Relaxed structures: Pm-3m RuAl(111) on P-3m1 HfS2(0001)

3 cells of RuAl(111) on 4 of HfS2(0001), with [11-2] along [11-20]; the film is strained by −0.5% and −0.5% in the plane and +0.5% along its normal. The learned potential PET-MAD placed the film on the substrate, for up to three pairs of terminations. DFT then relaxed up to 6 Å on each side of the interface, with the rest of the substrate held and the rest of the film rigid, and the same atoms of each slab alone.

The interface (21 Al, 16 Hf, 21 Ru and 32 S atoms), relaxed in r2SCAN+rVV10:
90
Lattice="7.2596 0 0 -3.6298 6.287 0 0 0 48" pbc="T T F"
S 1.813 1.04 7.444
S 5.443 1.04 7.444
S -0.002 4.183 7.444
S 3.628 4.183 7.444
Hf 1.81 3.13 8.879
Hf 5.439 3.13 8.879
Hf -0.005 6.273 8.879
Hf 3.624 6.273 8.879
S -0.003 2.088 10.314
S 3.626 2.088 10.314
S -1.818 5.232 10.314
S 1.812 5.232 10.314
S 1.815 1.048 13.325
S 5.445 1.048 13.325
S 0 4.191 13.325
S 3.63 4.191 13.325
Hf 0 0 14.761
Hf 3.63 0 14.761
Hf -1.815 3.143 14.761
Hf 1.815 3.143 14.761
S 0 2.096 16.197
S 3.63 2.096 16.197
S -1.815 5.239 16.197
S 1.815 5.239 16.197
S 1.815 1.048 19.21
S 5.445 1.048 19.21
S 0 4.191 19.21
S 3.63 4.191 19.21
Hf 0 0 20.646
Hf 3.63 0 20.646
Hf -1.815 3.143 20.646
Hf 1.815 3.143 20.646
S 0 2.096 22.082
S 3.63 2.096 22.082
S -1.815 5.239 22.082
S 1.815 5.239 22.082
S 1.855 1.084 25.012
S -0.042 4.234 25.049
S 3.685 4.21 25.036
S 5.449 1.107 25.062
Hf 0.026 0.04 26.349
Hf 1.779 3.222 26.415
Hf 0.038 6.26 26.504
Hf -1.744 3.199 26.588
S 3.552 2.142 27.768
S 0.089 2.072 27.987
S -1.816 5.314 28.015
S 1.912 5.299 27.987
Ru 0.054 4.204 29.03
Ru 0.081 0.054 29.3
Ru 3.901 2.108 29.906
Al 1.236 2.127 30.412
Al -2.247 4.378 30.436
Al 1.388 6.138 30.434
Ru 2.595 0.133 31.118
Ru -1.208 2.117 31.104
Ru 2.594 4.11 31.129
Al 0.111 0.026 32.036
Al 0.109 4.215 32.009
Al 3.711 2.123 32.364
Ru 1.263 2.125 32.935
Ru -2.286 4.248 32.934
Ru 1.337 6.276 32.932
Al 2.534 0.036 33.779
Al -1.124 2.117 33.793
Al 2.537 4.211 33.781
Ru 0.114 0.026 34.638
Ru 0.112 4.217 34.629
Ru 3.736 2.122 34.739
Al 4.951 0.024 35.541
Al 1.321 2.12 35.541
Al -2.309 4.215 35.541
Ru 2.532 0.024 36.394
Ru -1.097 2.12 36.394
Ru 2.532 4.215 36.394
Al 0.113 0.024 37.261
Al 3.742 2.12 37.261
Al 0.113 4.215 37.261
Ru 4.953 0.024 38.106
Ru 1.323 2.119 38.106
Ru -2.307 4.215 38.106
Al 2.534 0.025 38.959
Al -1.096 2.12 38.959
Al 2.534 4.216 38.959
Ru 0.115 0.024 39.876
Ru 3.745 2.12 39.876
Ru 0.115 4.215 39.876
Al 4.956 0.024 40.588
Al 1.326 2.12 40.588
Al -2.304 4.216 40.588

The strained slab of Pm-3m RuAl(111) alone (21 Al and 21 Ru atoms), relaxed in r2SCAN+rVV10:
42
Lattice="7.2596 0 0 -3.6298 6.287 0 0 0 24" pbc="T T F"
Ru -0.058 0.333 6.57
Ru 4.09 2.13 6.569
Ru -0.057 3.928 6.569
Al 1.605 2.13 7.161
Al -2.444 4.467 7.163
Al 1.186 6.082 7.164
Ru -1.092 2.133 7.765
Ru 2.536 0.034 8.04
Ru 2.534 4.227 8.04
Al 0.127 0.013 8.999
Al 3.721 2.13 8.998
Al 0.127 4.247 8.999
Ru 4.962 0.046 9.774
Ru 1.31 2.13 9.773
Ru -2.297 4.212 9.774
Al 2.535 0.034 10.631
Al -1.096 2.129 10.628
Al 2.535 4.226 10.631
Ru 0.115 0.034 11.504
Ru 3.744 2.13 11.503
Ru 0.115 4.226 11.506
Al 4.954 0.034 12.374
Al 1.324 2.129 12.374
Al -2.306 4.225 12.374
Ru 2.536 0.034 13.228
Ru -1.094 2.129 13.228
Ru 2.536 4.225 13.228
Al 0.116 0.033 14.094
Al 3.746 2.129 14.094
Al 0.116 4.225 14.094
Ru 4.956 0.033 14.939
Ru 1.326 2.129 14.939
Ru -2.304 4.224 14.939
Al 2.537 0.034 15.792
Al -1.093 2.13 15.792
Al 2.537 4.225 15.792
Ru 0.118 0.034 16.71
Ru 3.748 2.129 16.71
Ru 0.118 4.225 16.71
Al 4.959 0.034 17.421
Al 1.329 2.13 17.421
Al -2.301 4.225 17.421

The interface (21 Al, 16 Hf, 21 Ru and 32 S atoms), relaxed in r2SCAN+rVV10:
90
Lattice="7.2596 0 0 -3.6298 6.287 0 0 0 48" pbc="T T F"
S 1.813 1.04 7.284
S 5.443 1.04 7.284
S -0.002 4.183 7.284
S 3.628 4.183 7.284
Hf 1.81 3.13 8.72
Hf 5.439 3.13 8.72
Hf -0.005 6.273 8.72
Hf 3.624 6.273 8.72
S -0.003 2.088 10.154
S 3.626 2.088 10.154
S -1.818 5.232 10.154
S 1.812 5.232 10.154
S 1.815 1.048 13.165
S 5.445 1.048 13.165
S 0 4.191 13.165
S 3.63 4.191 13.165
Hf 0 0 14.601
Hf 3.63 0 14.601
Hf -1.815 3.143 14.601
Hf 1.815 3.143 14.601
S 0 2.096 16.037
S 3.63 2.096 16.037
S -1.815 5.239 16.037
S 1.815 5.239 16.037
S 1.815 1.048 19.051
S 5.445 1.048 19.051
S 0 4.191 19.051
S 3.63 4.191 19.051
Hf 0 0 20.486
Hf 3.63 0 20.486
Hf -1.815 3.143 20.486
Hf 1.815 3.143 20.486
S 0 2.096 21.922
S 3.63 2.096 21.922
S -1.815 5.239 21.922
S 1.815 5.239 21.922
S 1.806 1.052 24.848
S 5.433 1.055 24.845
S 3.618 4.196 24.845
S -0.01 4.198 24.853
Hf 7.25 0.003 26.25
Hf 3.625 0.019 26.258
Hf 1.82 3.137 26.257
Hf 5.421 3.144 26.257
S -0.032 2.104 27.756
S 1.813 5.219 27.757
S -1.806 5.261 27.755
S 3.622 2.105 27.868
Al -1.172 2.162 29.889
Al 2.363 4.226 29.892
Al -1.213 6.244 29.89
Ru 3.625 2.109 30.257
Ru -0.012 0.026 30.561
Ru -0.003 4.214 30.696
Al 4.829 0.056 31.503
Al 1.234 2.104 31.501
Al 4.806 4.196 31.497
Ru 2.415 0.037 32.317
Ru 6.028 2.115 32.319
Ru 2.425 4.203 32.319
Al -0.006 0.024 33.175
Al 3.623 2.118 33.174
Al -0.007 4.216 33.218
Ru 4.835 0.025 34.055
Ru 1.203 2.118 34.054
Ru -2.428 4.216 34.053
Al 2.413 0.024 34.89
Al -1.218 2.12 34.89
Al 2.413 4.215 34.891
Ru -0.008 0.024 35.792
Ru 3.622 2.119 35.792
Ru -0.008 4.215 35.792
Al 4.833 0.023 36.661
Al 1.203 2.119 36.661
Al -2.426 4.215 36.661
Ru 2.415 0.023 37.486
Ru -1.215 2.119 37.486
Ru 2.415 4.215 37.486
Al -0.005 0.024 38.335
Al 3.625 2.119 38.335
Al -0.005 4.215 38.335
Ru 4.833 0.022 39.283
Ru 1.203 2.118 39.283
Ru -2.427 4.214 39.283
Al 2.415 0.022 40.063
Al -1.215 2.118 40.063
Al 2.414 4.213 40.063
Ru -0.003 0.019 40.772
Ru 3.627 2.115 40.772
Ru -0.003 4.211 40.772

The strained slab of Pm-3m RuAl(111) alone (21 Al and 21 Ru atoms), relaxed in r2SCAN+rVV10:
42
Lattice="7.2596 0 0 -3.6298 6.287 0 0 0 24" pbc="T T F"
Al 2.412 0.024 6.554
Al -1.218 2.122 6.554
Al 2.412 4.218 6.554
Ru -0.009 0.024 7.233
Ru 3.62 2.118 7.232
Ru -0.009 4.214 7.233
Al 4.831 0.024 8.182
Al 1.201 2.119 8.182
Al -2.429 4.215 8.182
Ru 2.411 0.023 9.016
Ru -1.219 2.119 9.016
Ru 2.411 4.215 9.016
Al -0.008 0.024 9.854
Al 3.621 2.12 9.854
Al -0.008 4.215 9.854
Ru 4.831 0.023 10.734
Ru 1.201 2.119 10.734
Ru -2.428 4.215 10.734
Al 2.411 0.022 11.578
Al -1.219 2.118 11.578
Al 2.411 4.214 11.578
Ru -0.009 0.023 12.469
Ru 3.621 2.119 12.469
Ru -0.009 4.215 12.469
Al 4.832 0.023 13.338
Al 1.202 2.119 13.338
Al -2.428 4.214 13.338
Ru 2.414 0.023 14.164
Ru -1.216 2.119 14.164
Ru 2.414 4.214 14.164
Al -0.007 0.023 15.011
Al 3.623 2.119 15.011
Al -0.007 4.215 15.011
Ru 4.832 0.022 15.96
Ru 1.202 2.118 15.96
Ru -2.428 4.213 15.96
Al 2.413 0.021 16.74
Al -1.217 2.117 16.74
Al 2.413 4.213 16.74
Ru -0.004 0.019 17.449
Ru 3.626 2.115 17.449
Ru -0.004 4.21 17.449
